Relaxed crystal structures

Lu3CuGeS7 (P63), relaxed in r2SCAN:
{"group": "P6_3", "cell": {"a": 9.617, "c": 5.954}, "sites": [["Lu", "6c", 0.1468, 0.3603, 0], ["Cu", "2a", 0, 0, 0.1058], ["Ge", "2b", "1/3", "2/3", 0.4222], ["S", "2b", "1/3", "2/3", 0.7945], ["S", "6c", 0.0946, 0.5695, 0.2584], ["S", "6c", 0.1129, 0.2628, 0.5727]]}

Ho3CuSiSe7 (P63), relaxed in r2SCAN:
{"group": "P6_3", "cell": {"a": 10.223, "c": 6.061}, "sites": [["Ho", "6c", 0.1386, 0.3572, 0], ["Cu", "2a", 0, 0, 0.0667], ["Si", "2b", "1/3", "2/3", 0.4099], ["Se", "2b", "1/3", "2/3", 0.783], ["Se", "6c", 0.0997, 0.5755, 0.2564], ["Se", "6c", 0.1046, 0.2618, 0.546]]}

Lu3CuSiS7 (P63), relaxed in r2SCAN:
{"group": "P6_3", "cell": {"a": 9.664, "c": 5.764}, "sites": [["Lu", "6c", 0.1386, 0.3596, 0], ["Cu", "2a", 0, 0, 0.0797], ["Si", "2b", "1/3", "2/3", 0.4125], ["S", "2b", "1/3", "2/3", 0.7796], ["S", "6c", 0.1029, 0.5772, 0.2611], ["S", "6c", 0.1049, 0.2614, 0.5544]]}

CuSc3SiS7 (P63), relaxed in r2SCAN:
{"group": "P6_3", "cell": {"a": 9.357, "c": 5.792}, "sites": [["Sc", "6c", 0.1497, 0.3622, 0], ["Cu", "2a", 0, 0, 0.1219], ["Si", "2b", "1/3", "2/3", 0.4137], ["S", "2b", "1/3", "2/3", 0.7821], ["S", "6c", 0.098, 0.5704, 0.2551], ["S", "6c", 0.1195, 0.2664, 0.5827]]}

CuSc3SiS7 (R-3), relaxed in r2SCAN:
{"group": "R-3", "cell": {"a": 9.852, "c": 17.737}, "sites": [["Sc", "18f", 0.1333, 0.4149, -0.0033], ["Cu", "6c", 0, 0, 0.4312], ["Si", "6c", 0, 0, 0.1181], ["S", "6c", 0, 0, 0.2426], ["S", "18f", 0.9577, 0.1852, 0.087], ["S", "18f", 0.098, 0.6215, 0.0742]]}

CuSc3GeS7 (R-3), relaxed in r2SCAN:
{"group": "R-3", "cell": {"a": 9.895, "c": 17.937}, "sites": [["Sc", "18f", 0.133, 0.4169, -0.0029], ["Cu", "6c", 0, 0, 0.4313], ["Ge", "6c", 0, 0, 0.1172], ["S", "6c", 0, 0, 0.2458], ["S", "18f", 0.9547, 0.192, 0.0864], ["S", "18f", 0.0988, 0.6226, 0.0739]]}

Tm3CuGeS7 (P63), relaxed in r2SCAN:
{"group": "P6_3", "cell": {"a": 9.651, "c": 5.916}, "sites": [["Tm", "6c", 0.1439, 0.3598, 0], ["Cu", "2a", 0, 0, 0.0959], ["Ge", "2b", "1/3", "2/3", 0.4211], ["S", "2b", "1/3", "2/3", 0.7944], ["S", "6c", 0.0951, 0.5712, 0.2586], ["S", "6c", 0.1101, 0.2619, 0.566]]}

La3CuSiTe7 (P63), relaxed in r2SCAN:
{"group": "P6_3", "cell": {"a": 11.529, "c": 6.628}, "sites": [["La", "6c", 0.1287, 0.3548, 0], ["Cu", "2a", 0, 0, 0.0256], ["Si", "2b", "1/3", "2/3", 0.4118], ["Te", "2b", "1/3", "2/3", 0.7877], ["Te", "6c", 0.1025, 0.5818, 0.262], ["Te", "6c", 0.0915, 0.2523, 0.5165]]}
